Relaxed point defects in AgZn2InS4 (I-4)

Each is one defect in a periodic cell, named by the atoms that it adds and removes. Nearby atoms may have rearranged, and its site needn't be the most stable one. Unless it was free, the lattice is the bulk crystal's, which may come from another functional.

S in place of one Zn atom (Ag6In6S25Zn11, charge +2), loosely relaxed in r2SCAN+rVV10:
48
Lattice="2.7923 -8.3769 -5.5341 2.7923 8.3769 -5.5341 8.3769 -2.7923 5.5341" pbc="T T T"
Zn 5.641 -2.819 -8.328
Zn 5.479 2.835 -8.32
S 6.826 -4.232 -6.918
S 4.272 -1.416 -6.946
S 9.931 -1.396 -6.904
S 6.849 1.416 -6.91
S 4.306 4.23 -6.909
Zn 5.579 -5.635 -5.534
Ag 2.805 -2.838 -5.529
Ag 8.375 -2.811 -5.549
S 5.593 0.023 -5.491
S 12.559 -1.282 -4.16
S 4.22 1.289 -4.17
S 9.809 1.256 -4.151
S 6.981 4.37 -4.168
S 6.946 -6.841 -4.119
S 4.202 -4.394 -4.132
S 9.784 -4.342 -4.146
S 6.98 -1.304 -4.104
S 4.198 6.865 -4.144
In 5.643 -8.439 -2.782
Zn 8.384 -5.601 -2.767
In 11.106 -2.746 -2.82
Zn 2.743 -0.083 -2.771
In 11.15 2.813 -2.762
In 5.51 -2.869 -2.709
Zn 8.428 0.066 -2.737
In 5.675 2.884 -2.724
S 1.575 1.417 -1.457
S 9.638 -7.005 -1.39
S 7.133 -4.172 -1.407
S 4.054 -1.399 -1.394
S 9.606 -1.42 -1.391
S 7.104 1.405 -1.389
S 9.62 4.171 -1.39
Zn 8.392 -8.376 0
Ag 5.614 -5.572 -0.005
Zn 2.783 -2.769 -0.002
Zn 8.358 -2.796 0.013
Ag 5.572 0.007 0.028
Ag 11.125 0.01 -0.007
Zn 8.38 2.796 -0.007
S 9.748 -4.072 1.359
S 7.005 -1.532 1.385
S 9.751 1.561 1.407
Zn 5.613 -2.779 2.765
In 8.366 0.002 2.758
Ag 8.405 -2.776 5.455

S in place of one Zn atom (Ag6In6S25Zn11, charge +1, atomic moments summing to 0.7 μB), loosely relaxed in r2SCAN+rVV10:
48
Lattice="2.7923 -8.3769 -5.5341 2.7923 8.3769 -5.5341 8.3769 -2.7923 5.5341" pbc="T T T"
Zn 5.581 -2.789 -8.384
S 6.841 1.466 -7.164
S 4.308 -1.397 -7.088
S 9.834 -1.355 -6.985
S 4.311 4.148 -6.972
S 6.836 -4.136 -6.917
Zn 5.603 -5.564 -5.559
Ag 8.317 2.725 -5.648
Ag 8.25 -2.604 -5.471
Ag 2.967 2.642 -5.456
Zn 5.52 5.498 -5.519
S 5.712 0.038 -4.916
S 4.159 -4.276 -4.281
S 12.495 -1.237 -4.265
S 6.994 -6.818 -4.226
S 9.743 -4.271 -4.228
S 9.764 1.261 -4.176
S 6.998 4.316 -4.171
S 4.189 6.828 -4.217
S 6.916 -1.241 -3.778
S 4.315 1.173 -3.839
In 5.559 -8.341 -2.888
Zn 2.746 -5.566 -2.937
In 11.183 -2.783 -2.859
Zn 8.397 -5.581 -2.841
In 11.135 2.768 -2.759
Zn 2.651 -0.167 -2.654
In 5.424 -3.013 -2.629
Zn 8.564 0.103 -2.599
In 5.731 2.945 -2.596
S 9.614 -7.002 -1.451
S 7.165 -4.205 -1.402
S 1.562 1.456 -1.442
S 9.622 4.173 -1.407
S 4.014 -1.486 -1.33
S 9.712 -1.456 -1.346
S 7.158 1.415 -1.315
Ag 11.144 -5.484 -0.179
Zn 8.32 -8.364 -0.082
Zn 8.37 -2.796 0.004
Ag 5.589 -0.056 -0.023
Zn 8.421 2.822 0.039
S 9.809 1.468 1.326
S 9.729 -4.098 1.375
S 7.004 -1.558 1.391
In 8.367 0.011 2.726
Zn 5.571 -2.772 2.773
Ag 8.395 -2.762 5.461

S in place of one In atom (Ag6In5S25Zn12, charge +1), relaxed in r2SCAN+rVV10:
48
Lattice="2.7923 -8.3769 -5.5341 2.7923 8.3769 -5.5341 8.3769 -2.7923 5.5341" pbc="T T T"
Zn 5.533 -2.76 -8.385
S 6.894 -4.262 -7.038
S 4.353 -1.364 -6.919
S 9.892 -1.383 -6.914
S 6.853 1.398 -6.941
S 4.335 4.18 -6.946
Ag 8.325 -2.85 -5.574
Zn 5.608 -5.62 -5.543
Zn 5.642 0.018 -5.539
Zn 11.162 -0.002 -5.531
Ag 2.851 2.728 -5.489
Ag 8.325 2.837 -5.484
Zn 5.543 5.556 -5.535
S 4.242 -4.33 -4.181
S 12.539 -1.261 -4.153
S 6.983 -6.843 -4.148
S 9.782 -4.321 -4.122
S 6.965 -1.28 -4.144
S 4.291 1.291 -4.065
S 9.801 1.277 -4.146
S 6.885 4.28 -4.06
S 4.218 6.848 -4.147
In 5.596 -8.365 -2.767
Zn 2.806 -5.584 -2.812
In 5.589 -2.817 -2.76
In 11.167 -2.774 -2.751
Zn 8.395 -0.003 -2.815
Zn 8.366 -5.582 -2.747
Zn 2.812 -0.018 -2.71
S 5.582 2.814 -2.731
Zn 8.374 5.59 -2.723
S 7.059 1.471 -1.46
S 9.621 -7.003 -1.386
S 7.107 -4.182 -1.365
S 4.067 -1.458 -1.358
S 9.623 -1.384 -1.374
S 1.545 1.432 -1.415
S 9.64 4.155 -1.405
Ag 11.162 -5.581 -0.018
Zn 8.374 -2.792 0.001
Ag 5.628 0.022 -0.041
Zn 8.364 2.835 0
S 9.785 -4.012 1.396
S 6.974 -1.554 1.387
S 9.724 1.513 1.354
In 8.411 -5.576 2.758
In 8.344 -0.001 2.767
Ag 8.386 -2.785 5.509

Ag in place of one S atom (Ag7In6S23Zn12, charge +1), loosely relaxed in r2SCAN+rVV10:
48
Lattice="2.7923 -8.3769 -5.5341 2.7923 8.3769 -5.5341 8.3769 -2.7923 5.5341" pbc="T T T"
Zn 5.645 -2.805 -8.314
In 8.336 0.029 -8.306
S 6.864 -4.264 -6.981
S 4.347 -1.383 -6.953
S 9.909 -1.34 -6.969
S 4.333 4.209 -6.966
S 6.814 1.399 -6.943
Zn 5.56 -5.532 -5.576
Ag 8.348 -2.789 -5.647
Zn 5.543 0.046 -5.554
Ag 2.895 2.783 -5.522
Zn 5.561 5.532 -5.503
S 4.192 -4.306 -4.172
S 6.921 -1.274 -4.2
S 12.52 -1.23 -4.165
S 9.791 1.308 -4.215
S 4.201 6.858 -4.17
S 6.914 -6.754 -4.124
S 9.76 -4.223 -4.105
S 4.255 1.278 -4.094
S 6.904 4.288 -4.083
Zn 8.573 -0.224 -3.074
Zn 2.796 -5.575 -2.814
Zn 8.381 -5.561 -2.757
In 5.57 -2.808 -2.779
Zn 2.791 0.033 -2.803
In 11.208 -2.737 -2.718
In 5.783 2.596 -2.543
S 9.607 4.191 -1.464
S 9.639 -6.971 -1.409
S 7.122 -4.143 -1.403
S 3.995 -1.461 -1.433
S 9.611 -1.338 -1.368
S 1.527 1.422 -1.406
Ag 7.364 1.007 -1.016
Zn 8.382 -8.358 -0.048
Ag 5.516 -5.508 -0.038
Ag 11.157 -5.538 -0.009
Zn 8.361 -2.787 -0.016
Ag 5.238 -0.199 0.243
Zn 8.538 3.086 0.196
S 9.728 -4.01 1.381
S 7.016 -1.484 1.358
S 9.755 1.536 1.353
Zn 5.526 -2.764 2.698
In 8.396 -5.583 2.754
In 8.386 0.028 2.79
Ag 8.352 -2.781 5.507

Ag in place of one S atom (Ag7In6S23Zn12, charge +3), loosely relaxed in r2SCAN+rVV10:
48
Lattice="2.7923 -8.3769 -5.5341 2.7923 8.3769 -5.5341 8.3769 -2.7923 5.5341" pbc="T T T"
Zn 5.66 -2.604 -8.206
S 9.876 -1.322 -6.986
S 6.823 1.393 -6.983
S 6.794 -4.144 -6.892
S 4.291 -1.355 -6.882
S 4.346 4.204 -6.933
Ag 8.381 -2.716 -5.57
Zn 5.62 0.04 -5.598
Zn 5.564 -5.594 -5.528
Ag 2.805 -2.82 -5.507
Ag 2.91 2.79 -5.488
S 7.02 -6.783 -4.196
S 6.883 -1.27 -4.16
S 12.541 -1.21 -4.21
S 9.735 1.258 -4.164
S 6.954 4.328 -4.234
S 4.203 6.871 -4.194
S 4.217 -4.342 -4.148
S 9.766 -4.228 -4.111
S 4.199 1.148 -4.111
In 5.107 3.166 -3.204
Zn 8.657 -0.415 -3.121
In 5.574 -8.303 -2.839
Zn 2.787 -5.575 -2.813
Zn 8.383 -5.56 -2.761
In 5.561 -2.837 -2.755
In 11.287 -2.755 -2.797
In 11.173 2.726 -2.776
Zn 8.249 5.614 -2.785
Zn 2.713 -0.025 -2.721
S 9.506 4.08 -1.515
S 9.597 -6.947 -1.363
S 7.124 -4.169 -1.402
S 4.085 -1.376 -1.421
S 9.667 -1.448 -1.369
S 1.522 1.359 -1.312
Ag 8.217 0.328 -0.179
Ag 5.577 -5.606 -0.089
Zn 2.802 -2.724 -0.077
Ag 11.013 5.476 -0.062
Zn 8.332 -8.352 -0.038
Zn 8.414 -2.927 0.007
Ag 5.443 -0.24 0.279
Zn 8.66 3.16 0.334
S 9.756 -4.1 1.428
S 7.116 -1.562 1.436
S 9.78 1.535 1.487
In 8.37 0.005 2.986

Ag in place of one S atom (Ag7In6S23Zn12, charge -1), loosely relaxed in r2SCAN+rVV10:
48
Lattice="2.7923 -8.3769 -5.5341 2.7923 8.3769 -5.5341 8.3769 -2.7923 5.5341" pbc="T T T"
In 8.377 -0.008 -8.253
Zn 5.607 -2.713 -8.21
S 4.305 -1.225 -7.022
S 4.372 4.176 -6.991
S 6.856 -4.15 -6.884
S 6.873 1.424 -6.92
S 9.888 -1.371 -6.839
Zn 5.587 -5.529 -5.559
Ag 2.841 -2.658 -5.595
Zn 5.536 0.068 -5.567
Ag 2.845 2.748 -5.634
Zn 5.626 5.497 -5.513
Ag 8.328 -2.761 -5.368
S 12.806 -1.262 -4.344
S 9.812 -4.453 -4.244
S 4.239 -4.236 -4.178
S 9.87 1.149 -4.183
S 6.905 -6.777 -4.079
S 6.94 -1.115 -4.066
S 4.202 1.306 -4.147
S 6.927 4.243 -4.088
S 4.285 6.801 -4.125
Zn 9.112 -0.816 -3.112
Zn 2.863 -5.593 -2.865
In 11.06 -2.554 -2.888
Zn 8.443 -5.567 -2.791
In 5.655 -2.776 -2.779
Zn 2.812 0.02 -2.834
Zn 8.235 5.475 -2.635
In 5.67 2.655 -2.501
S 9.698 -6.951 -1.416
S 7.184 -4.133 -1.384
S 4.03 -1.457 -1.431
Ag 7.247 0.9 -1.359
S 1.587 1.399 -1.401
S 9.589 3.991 -1.413
S 8.934 -0.694 -0.831
Ag 0.079 -0.209 -0.137
Zn 8.543 -8.386 -0.043
Ag 5.648 -5.581 0.051
Zn 8.238 -2.679 0.094
Zn 8.464 2.682 0.115
Ag 5.282 -0.225 0.295
S 9.698 -3.994 1.36
S 9.879 1.532 1.509
S 6.877 -1.588 1.641
In 8.407 -5.641 2.706
In 8.422 -0.001 2.782

Ag in place of one Zn atom (Ag7In6S24Zn11, charge -1), relaxed in r2SCAN+rVV10:
48
Lattice="2.7923 -8.3769 -5.5341 2.7923 8.3769 -5.5341 8.3769 -2.7923 5.5341" pbc="T T T"
Zn 5.577 -2.773 -8.302
In 8.34 0.019 -8.267
S 6.871 -4.216 -6.984
S 9.895 -1.384 -6.962
S 4.327 -1.355 -6.946
S 6.921 1.322 -6.811
S 4.242 4.285 -6.811
Ag 8.379 -2.802 -5.552
Zn 5.63 -5.546 -5.542
Zn 5.636 -0.046 -5.527
Zn 11.127 -0.041 -5.532
Ag 2.773 2.762 -5.491
Zn 5.557 5.621 -5.522
S 4.303 -4.224 -4.253
S 12.455 -1.371 -4.258
S 6.964 4.358 -4.16
S 6.943 -6.857 -4.141
S 9.755 -4.372 -4.134
S 7.008 -1.262 -4.105
S 4.238 1.219 -4.146
S 9.834 1.255 -4.105
S 4.199 6.869 -4.125
Ag 2.778 -5.585 -2.807
Zn 8.348 -5.618 -2.761
In 5.6 -2.803 -2.781
In 11.149 -2.801 -2.807
Zn 2.805 0.001 -2.767
Zn 8.412 0.009 -2.755
In 5.611 2.788 -2.812
In 11.184 2.8 -2.715
S 9.599 -7.02 -1.374
S 7.13 -4.174 -1.39
S 4.054 -1.428 -1.401
S 9.637 -1.435 -1.384
S 1.569 1.438 -1.4
S 7.123 1.416 -1.404
S 9.582 4.164 -1.41
Ag 5.628 -5.577 0.042
Ag 11.133 -5.552 -0.035
Zn 8.373 -2.795 0.001
Ag 5.583 -0.007 -0.012
Zn 8.364 2.791 0.007
S 9.738 -4.032 1.411
S 7.013 -1.532 1.401
S 9.726 1.545 1.417
Zn 5.574 -2.778 2.76
In 8.366 0.007 2.8
Ag 8.4 -2.818 5.457

Ag in place of one In atom (Ag7In5S24Zn12, charge -2), relaxed in r2SCAN+rVV10:
48
Lattice="2.7923 -8.3769 -5.5341 2.7923 8.3769 -5.5341 8.3769 -2.7923 5.5341" pbc="T T T"
In 8.367 -0.003 -8.291
Zn 5.568 2.79 -8.259
Zn 5.631 -2.838 -8.228
S 6.823 -4.197 -6.886
S 4.329 -1.37 -6.949
S 9.937 -1.362 -6.937
S 6.829 1.355 -6.91
S 4.317 4.23 -6.919
Zn 5.588 -5.528 -5.561
Ag 8.373 -2.801 -5.568
Ag 2.815 -2.791 -5.537
Zn 5.519 0.01 -5.484
Ag 8.362 2.809 -5.523
S 9.818 -4.34 -4.159
S 4.173 1.232 -4.166
S 6.998 4.373 -4.172
S 6.934 -6.842 -4.145
S 4.194 -4.339 -4.094
S 12.546 -1.253 -4.137
S 6.968 -1.247 -4.141
S 9.8 1.238 -4.141
S 4.211 6.833 -4.123
Zn 8.384 -5.587 -2.81
In 5.585 -2.761 -2.764
In 11.168 -2.808 -2.769
Zn 2.813 0.025 -2.839
Ag 5.595 2.794 -2.79
In 11.137 2.79 -2.752
Zn 8.338 0.029 -2.718
S 9.646 -7.003 -1.412
S 7.137 -4.173 -1.425
S 4.023 -1.404 -1.417
S 9.631 -1.446 -1.415
S 1.542 1.408 -1.394
S 7.157 1.391 -1.375
S 9.618 4.176 -1.39
Zn 8.384 -8.368 -0.003
Zn 2.845 -2.801 0.034
Zn 8.372 -2.792 -0.004
Ag 0.009 -0.019 -0.011
Ag 5.594 0.012 -0.043
Ag 11.166 -0.029 0.003
Zn 8.371 2.723 -0.032
S 9.717 -4.075 1.388
S 7.036 -1.517 1.401
S 9.786 1.563 1.408
Zn 5.565 -2.805 2.704
In 8.429 0.01 2.751

Ag in place of one In atom (Ag7In5S24Zn12, charge -1, atomic moments summing to 0.8 μB), relaxed in r2SCAN+rVV10:
48
Lattice="2.7923 -8.3769 -5.5341 2.7923 8.3769 -5.5341 8.3769 -2.7923 5.5341" pbc="T T T"
Zn 5.604 -2.792 -8.259
In 8.37 0.007 -8.294
Zn 5.573 2.787 -8.268
S 6.818 -4.188 -6.947
S 4.327 -1.36 -6.929
S 9.928 -1.367 -6.935
S 6.834 1.364 -6.901
S 4.328 4.211 -6.904
Zn 5.598 -5.53 -5.575
Ag 8.356 -2.812 -5.578
Ag 2.805 -2.798 -5.538
Zn 5.541 0.012 -5.476
Ag 2.806 2.743 -5.502
Ag 8.355 2.828 -5.51
Zn 5.625 5.563 -5.482
S 6.943 -6.836 -4.157
S 9.802 -4.345 -4.165
S 4.2 -4.344 -4.114
S 6.964 -1.278 -4.144
S 12.542 -1.251 -4.135
S 4.179 1.216 -4.113
S 9.795 1.242 -4.141
S 7.005 4.371 -4.117
S 4.216 6.845 -4.134
Zn 8.379 -5.591 -2.8
In 5.569 -2.779 -2.759
In 11.171 -2.816 -2.783
Zn 2.78 -0.006 -2.807
Ag 5.594 2.796 -2.795
Zn 8.369 -0.011 -2.746
In 11.15 2.776 -2.742
S 9.635 -7.004 -1.408
S 7.122 -4.176 -1.407
S 9.648 -1.451 -1.394
S 4.031 -1.413 -1.387
S 1.537 1.419 -1.398
S 7.153 1.391 -1.439
S 9.631 4.181 -1.393
Ag 5.62 0.036 -0.055
Zn 8.359 2.746 -0.06
Zn 8.381 -8.373 -0.002
Zn 8.371 -2.799 -0.001
Ag 0.009 -0.007 -0.005
S 9.716 -4.078 1.392
S 7.031 -1.495 1.376
S 9.774 1.569 1.38
Zn 5.601 -2.773 2.727
In 8.42 0.027 2.755

Zn in place of one S atom (Ag6In6S23Zn13, charge +2), loosely relaxed in r2SCAN+rVV10:
48
Lattice="2.7923 -8.3769 -5.5341 2.7923 8.3769 -5.5341 8.3769 -2.7923 5.5341" pbc="T T T"
Zn 5.682 -2.83 -8.284
S 6.848 -4.289 -6.921
S 4.397 -1.396 -6.941
S 9.849 -1.352 -6.927
S 6.862 1.403 -6.897
S 4.406 4.176 -6.909
Zn 5.518 -5.584 -5.559
Ag 2.82 -2.756 -5.567
Ag 8.336 -2.823 -5.581
Ag 2.851 2.811 -5.556
Ag 13.901 -2.774 -5.481
Zn 5.567 0.044 -5.544
Ag 8.309 2.861 -5.412
S 6.938 -6.783 -4.159
S 4.165 -4.34 -4.17
S 6.898 -1.298 -4.174
S 4.196 6.849 -4.173
S 9.764 -4.258 -4.084
S 12.474 -1.24 -4.118
S 4.187 1.257 -4.148
S 9.792 1.265 -4.067
S 6.862 4.388 -4.088
Zn 8.549 -0.386 -2.988
In 5.545 -8.333 -2.791
Zn 2.83 -5.62 -2.787
In 5.543 -2.847 -2.777
Zn 2.759 0.041 -2.807
Zn 8.343 -5.583 -2.746
In 11.195 -2.789 -2.655
Zn 8.137 2.44 -2.642
In 5.608 2.539 -2.557
S 4.037 -1.389 -1.47
S 9.531 4.042 -1.532
S 9.616 -6.966 -1.379
S 7.073 -4.19 -1.382
S 1.476 1.377 -1.391
S 9.623 -1.411 -1.31
Zn 8.41 -8.426 -0.092
Zn 8.302 -2.819 -0.008
Zn 2.815 -2.734 -0.035
Ag 5.346 -0.161 0.184
Zn 8.668 3.116 0.396
S 9.748 -4.019 1.342
S 7.022 -1.485 1.378
S 9.812 1.501 1.42
Zn 5.485 -2.641 2.674
In 8.598 -5.605 2.766
In 8.366 0.031 2.809

Zn in place of one S atom (Ag6In6S23Zn13, charge +4), loosely relaxed in r2SCAN+rVV10:
48
Lattice="2.7923 -8.3769 -5.5341 2.7923 8.3769 -5.5341 8.3769 -2.7923 5.5341" pbc="T T T"
Zn 5.532 -2.72 -8.202
S 6.795 1.279 -6.989
S 9.793 -1.343 -6.889
S 6.767 -4.117 -6.793
S 4.291 -1.385 -6.849
S 4.429 4.048 -6.843
Zn 5.631 -0.047 -5.558
Zn 5.508 -5.614 -5.529
Ag 2.787 -2.822 -5.479
Ag 8.371 -2.773 -5.427
Ag 13.909 -2.819 -5.44
Ag 2.916 2.747 -5.346
S 6.969 -6.773 -4.164
S 12.443 -1.261 -4.151
S 4.191 6.759 -4.161
S 4.181 -4.365 -4.128
S 9.794 -4.29 -4.077
S 6.907 -1.271 -4.081
S 4.242 1.071 -4.064
S 6.884 4.339 -4.063
S 9.769 1.237 -4.033
Zn 8.468 2.936 -3.329
In 4.904 3.146 -3.141
Zn 8.655 -0.493 -2.964
In 5.58 -8.362 -2.875
Zn 2.807 -5.676 -2.844
In 5.557 -2.873 -2.752
Zn 8.384 -5.608 -2.75
In 11.182 -2.784 -2.651
Zn 2.72 -0.021 -2.674
S 9.527 3.979 -1.538
S 9.63 -6.967 -1.367
S 7.196 -4.129 -1.389
S 4.097 -1.401 -1.408
S 1.473 1.369 -1.342
S 9.701 -1.398 -1.224
Ag 5.465 -5.494 -0.439
Zn 2.736 -2.682 -0.161
Zn 8.421 -8.424 -0.132
Zn 8.401 -2.832 0.065
Ag 5.346 -0.236 0.334
Zn 8.682 3.088 0.397
S 9.771 -4.074 1.442
S 7.055 -1.548 1.432
S 9.821 1.492 1.462
In 8.655 -5.716 2.821
Zn 5.556 -2.551 2.838
In 8.367 0.016 2.848

Zn in place of one S atom (Ag6In6S23Zn13, charge -2), relaxed in r2SCAN+rVV10:
48
Lattice="2.7923 -8.3769 -5.5341 2.7923 8.3769 -5.5341 8.3769 -2.7923 5.5341" pbc="T T T"
Zn 5.745 -2.776 -8.2
S 9.965 -1.396 -7.046
S 4.338 4.306 -6.997
S 6.852 -4.256 -6.896
S 4.369 -1.401 -6.907
S 6.784 1.371 -6.935
Ag 8.459 -2.841 -5.665
Zn 5.536 -5.537 -5.552
Zn 5.515 0.021 -5.492
Ag 8.265 2.826 -5.474
S 9.962 1.216 -4.509
S 6.974 -1.293 -4.259
S 4.016 1.235 -4.268
S 12.607 -1.281 -4.176
S 4.208 6.883 -4.171
S 6.912 -6.792 -4.117
S 4.203 -4.265 -4.118
S 6.791 4.301 -4.149
S 9.757 -4.144 -3.942
Zn 8.487 0.046 -3.08
In 5.566 -8.355 -2.767
Zn 2.786 -5.543 -2.782
In 5.59 -2.69 -2.751
Zn 2.796 -0.049 -2.781
In 11 2.699 -2.823
Zn 8.324 -5.537 -2.719
In 11.259 -2.708 -2.635
In 5.626 2.349 -2.556
Zn 7.965 1.664 -1.563
S 9.756 -6.992 -1.508
S 9.357 3.976 -1.481
S 7.055 -4.137 -1.364
S 9.613 -1.392 -1.437
S 4.186 -1.244 -1.317
S 1.491 1.326 -1.343
Zn 8.56 -8.46 -0.204
Ag 11.101 0.135 -0.118
Ag 10.974 5.361 -0.14
Ag 11.112 -5.511 0.03
Zn 2.865 -2.709 -0.043
Zn 8.376 -2.749 -0.025
Ag 6.143 0.869 0.041
Zn 8.066 2.542 0.603
S 6.945 -1.455 1.288
S 9.639 -4.05 1.438
S 9.911 1.565 1.565
Zn 5.54 -2.863 2.572
In 8.465 -0.082 2.697

Zn in place of one S atom (Ag6In6S23Zn13, charge +1, atomic moments summing to 0.6 μB), loosely relaxed in r2SCAN+rVV10:
48
Lattice="2.7923 -8.3769 -5.5341 2.7923 8.3769 -5.5341 8.3769 -2.7923 5.5341" pbc="T T T"
Zn 5.683 -2.841 -8.268
In 8.339 0.023 -8.283
S 4.362 -1.367 -6.972
S 6.852 -4.306 -6.931
S 9.899 -1.353 -6.927
S 6.834 1.379 -6.881
S 4.378 4.153 -6.915
Ag 8.32 -2.816 -5.622
Zn 5.512 -5.537 -5.542
Zn 5.547 -0.005 -5.503
Ag 2.874 2.729 -5.533
Ag 8.337 2.866 -5.485
Zn 5.621 5.517 -5.504
S 12.542 -1.278 -4.157
S 9.892 1.259 -4.202
S 4.238 6.814 -4.154
S 6.903 -6.797 -4.119
S 4.154 -4.307 -4.15
S 9.77 -4.24 -4.098
S 6.963 -1.262 -4.146
S 4.206 1.222 -4.093
S 6.903 4.301 -3.984
Zn 8.379 0.007 -2.855
Zn 2.831 -5.629 -2.781
Zn 8.357 -5.578 -2.763
In 5.564 -2.798 -2.79
Zn 2.755 -0.025 -2.813
Zn 7.973 2.56 -2.768
In 11.154 -2.711 -2.677
In 5.481 1.994 -2.03
S 9.527 4.043 -1.549
S 9.666 -6.966 -1.428
S 7.098 -4.159 -1.41
S 4.02 -1.448 -1.398
S 9.566 -1.319 -1.371
S 1.488 1.371 -1.393
Zn 8.467 -8.405 -0.094
Ag 11.181 -5.519 -0.03
Zn 8.317 -2.76 -0.038
Ag 5.497 0.078 -0.042
Ag 11.134 5.501 0
Zn 8.673 3.123 0.38
S 9.702 -4.011 1.344
S 6.987 -1.418 1.309
S 9.835 1.51 1.393
Zn 5.505 -2.615 2.626
In 8.544 -5.644 2.736
In 8.401 0.017 2.768

Zn in place of one S atom (Ag6In6S23Zn13, charge +3, atomic moments summing to 0.7 μB), loosely relaxed in r2SCAN+rVV10:
48
Lattice="2.7923 -8.3769 -5.5341 2.7923 8.3769 -5.5341 8.3769 -2.7923 5.5341" pbc="T T T"
Ag 5.538 -0.056 -10.953
Zn 5.592 2.686 -8.358
Zn 5.562 -2.743 -8.138
S 6.789 1.264 -6.962
S 4.283 -1.378 -6.856
S 9.848 -1.354 -6.899
S 4.415 4.02 -6.828
S 6.776 -4.142 -6.743
Zn 5.517 -5.61 -5.526
Ag 8.377 -2.75 -5.462
Zn 5.56 -0.014 -5.517
Ag 2.796 -2.797 -5.449
Ag 2.846 2.639 -5.401
S 6.954 -6.786 -4.139
S 4.164 -4.378 -4.113
S 9.788 -4.287 -4.101
S 6.886 -1.281 -4.103
S 12.445 -1.273 -4.15
S 7.06 4.427 -4.082
S 4.206 6.754 -4.132
S 4.253 1.045 -3.988
S 9.778 1.217 -4.028
In 4.742 3.397 -3.406
Zn 8.502 2.937 -3.321
Zn 8.636 -0.51 -3.005
In 5.581 -8.376 -2.838
Zn 8.403 -5.619 -2.766
In 5.545 -2.867 -2.758
In 11.172 -2.796 -2.663
Zn 2.722 -0.021 -2.675
S 9.564 3.968 -1.521
S 9.644 -6.957 -1.352
S 7.188 -4.151 -1.421
S 4.062 -1.438 -1.393
S 9.648 -1.444 -1.262
S 1.464 1.355 -1.317
Ag 5.422 -5.465 -0.425
Zn 8.424 -8.41 -0.116
Zn 2.769 -2.756 -0.098
Zn 8.351 -2.854 0.063
Ag 5.324 -0.237 0.311
Zn 8.686 3.086 0.396
S 9.739 -4.064 1.447
S 7.105 -1.465 1.412
S 9.835 1.507 1.462
In 8.677 -5.734 2.829
Zn 5.636 -2.529 2.799
In 8.414 0.046 2.87

Zn in place of one S atom (Ag6In6S23Zn13, charge -1, atomic moments summing to 0.6 μB), relaxed in r2SCAN+rVV10:
48
Lattice="2.7923 -8.3769 -5.5341 2.7923 8.3769 -5.5341 8.3769 -2.7923 5.5341" pbc="T T T"
Zn 5.736 -2.79 -8.202
S 9.924 -1.4 -7.01
S 6.814 1.373 -6.958
S 4.381 4.341 -7.041
S 6.89 -4.31 -6.943
S 4.367 -1.395 -6.916
Ag 8.427 -2.872 -5.639
Zn 5.595 -5.585 -5.542
Zn 5.541 0.03 -5.523
Ag 8.295 2.815 -5.513
S 6.971 -1.289 -4.251
S 9.855 1.226 -4.332
S 4.06 1.296 -4.302
S 6.858 4.451 -4.31
S 12.575 -1.279 -4.188
S 4.174 6.883 -4.189
S 6.987 -6.83 -4.137
S 4.25 -4.291 -4.13
S 9.766 -4.197 -3.962
Zn 8.411 -0.027 -2.961
In 5.681 2.621 -2.879
Zn 8.319 5.508 -2.887
In 5.575 -8.366 -2.807
Zn 2.806 -5.565 -2.817
Zn 2.844 0.047 -2.771
Zn 8.326 -5.541 -2.703
In 5.591 -2.705 -2.748
In 11.234 -2.719 -2.661
Zn 7.687 1.81 -1.586
S 9.296 3.836 -1.513
S 9.689 -7.005 -1.43
S 7.082 -4.122 -1.359
S 9.623 -1.339 -1.412
S 4.25 -1.162 -1.347
S 1.492 1.278 -1.269
Zn 8.437 -8.432 -0.111
Zn 2.846 -2.578 -0.135
Ag 11.144 0.215 -0.148
Ag 10.868 5.304 -0.143
Ag 11.156 -5.558 0.02
Zn 8.389 -2.737 -0.021
Ag 6.209 0.592 0.115
Zn 8.017 2.383 0.671
S 9.737 -3.999 1.404
S 7 -1.532 1.398
S 9.888 1.492 1.612
In 8.306 -5.586 2.669
In 8.447 -0.106 2.83

Zn in place of one Ag atom (Ag5In6S24Zn13, charge +1), relaxed in r2SCAN+rVV10:
48
Lattice="2.7923 -8.3769 -5.5341 2.7923 8.3769 -5.5341 8.3769 -2.7923 5.5341" pbc="T T T"
Zn 5.559 -2.782 -8.303
S 6.789 -4.233 -6.949
S 4.327 -1.369 -6.935
S 9.877 -1.378 -6.937
S 6.827 1.37 -6.908
S 4.349 4.179 -6.943
Ag 8.332 -2.818 -5.554
Zn 5.567 -5.596 -5.517
Zn 5.561 -0.005 -5.51
Ag 2.812 2.767 -5.543
Ag 8.366 2.794 -5.514
S 6.968 -6.841 -4.158
S 9.793 -4.335 -4.164
S 12.623 -1.353 -4.237
S 4.125 6.929 -4.228
S 4.21 -4.323 -4.146
S 6.954 -1.251 -4.141
S 4.188 1.239 -4.098
S 9.838 1.244 -4.138
S 6.941 4.36 -4.112
In 5.579 -8.339 -2.767
Zn 2.831 -5.601 -2.786
Zn 8.366 -5.569 -2.773
In 5.588 -2.788 -2.759
In 11.156 -2.817 -2.773
Zn 8.384 -0.002 -2.787
In 5.578 2.79 -2.756
Zn 2.777 -0.032 -2.74
S 9.624 -6.997 -1.403
S 7.115 -4.174 -1.39
S 4.056 -1.411 -1.372
S 9.649 -1.417 -1.416
S 7.181 1.459 -1.417
S 1.432 1.337 -1.311
S 9.735 4.247 -1.318
Zn 8.384 -8.387 -0.035
Ag 11.166 -5.586 -0.017
Zn 2.789 -2.791 -0.016
Zn 8.385 -2.794 -0.023
Ag 5.634 0.029 -0.04
Zn 8.408 2.797 0.022
S 9.754 -4.038 1.387
S 7.006 -1.547 1.38
S 9.764 1.512 1.401
In 8.418 -5.593 2.759
Zn 5.585 -2.759 2.772
In 8.345 0.003 2.758
Zn 8.376 -2.797 5.523
